Relaxed surfaces of Ta2V3C4 (C2/m)

Miller indices refer to the conventional cell with roughly a = 9.9 Å, b = 3.0 Å, c = 7.4 Å, beta = 118.2°. A slab's termination, or an adsorbate's site, needn't be the most stable one. Unless it was free, the lattice is the bulk crystal's, which may come from another functional.

A (31-2) slab (20 C, 10 Ta and 15 V atoms), relaxed in RPBE:
45
Lattice="6.7508 0 0 -0.0639 6.8348 0 0 0 23.4859" pbc="T T F"
C 5.962 2.007 7.323
C 2.02 0.678 7.409
C 0.662 4.815 7.369
C 4.579 6.139 7.401
Ta 5.409 4.17 7.523
V 4.061 1.185 7.639
Ta 1.244 2.676 7.563
V 6.681 6.831 7.639
V 2.521 5.63 7.655
C 3.996 1.315 9.591
Ta 6.063 2.033 9.567
Ta 3.302 3.444 9.628
C 5.33 4.145 9.611
C 2.578 5.493 9.62
C 6.656 6.799 9.622
V 1.994 0.574 9.654
V 0.541 4.894 9.654
V 4.621 6.136 9.669
C 1.941 0.625 11.733
Ta 3.961 1.303 11.7
V 5.247 4.191 11.726
C 0.536 4.794 11.727
V 2.576 5.443 11.743
Ta 1.255 2.748 11.785
C 3.274 3.426 11.753
C 4.615 6.092 11.759
V 6.656 6.694 11.76
V 3.222 3.477 13.832
V 0.531 4.75 13.817
V 4.611 5.992 13.832
Ta 1.913 0.607 13.858
Ta 5.903 2.017 13.919
C 1.22 2.736 13.894
C 5.246 4.087 13.863
C 2.574 5.393 13.866
C 6.573 6.741 13.875
V 1.154 2.866 15.847
V 5.222 4.055 15.847
V 2.631 5.256 15.831
Ta 3.972 1.375 15.923
Ta 6.494 6.716 15.963
C 3.195 3.373 16.077
C 0.573 4.746 16.085
C 4.49 6.071 16.117
C 6.004 2.044 16.163

A (31-2) slab with CO added as an adsorbate (21 C, 1 O, 10 Ta and 15 V atoms), relaxed in RPBE with the first 27 atoms held:
47
Lattice="6.7508 0 0 -0.0639 6.8348 0 0 0 23.4859" pbc="T T F"
C 5.962 2.007 6.073
C 0.662 4.815 6.119
C 2.02 0.678 6.159
C 4.579 6.139 6.151
Ta 1.244 2.676 6.313
Ta 5.409 4.17 6.273
V 4.061 1.185 6.389
V 2.521 5.63 6.405
V 6.681 6.831 6.389
C 3.996 1.315 8.341
Ta 6.063 2.033 8.317
V 1.994 0.574 8.404
Ta 3.302 3.444 8.378
C 5.33 4.145 8.361
V 0.541 4.894 8.404
C 2.578 5.493 8.37
V 4.621 6.136 8.419
C 6.656 6.799 8.372
C 1.941 0.625 10.483
Ta 3.961 1.303 10.45
Ta 1.255 2.748 10.535
C 3.274 3.426 10.503
V 5.247 4.191 10.476
C 0.536 4.794 10.477
V 2.576 5.443 10.493
C 4.615 6.092 10.509
V 6.656 6.694 10.51
Ta 5.927 2.025 12.649
V 3.217 3.484 12.591
C 5.237 4.088 12.605
V 0.509 4.749 12.552
C 2.568 5.395 12.624
V 4.6 6 12.579
C 6.574 6.749 12.611
Ta 1.929 0.618 12.655
C 1.226 2.739 12.655
V 1.226 2.807 14.634
V 5.187 4.049 14.581
V 2.571 5.341 14.587
Ta 6.51 6.676 14.691
Ta 3.93 1.36 14.802
C 5.952 2.037 14.839
C 3.238 3.446 14.764
C 0.523 4.65 14.773
C 4.476 6.043 14.887
C 1.822 0.52 15.128
O 2.254 1.357 16.122
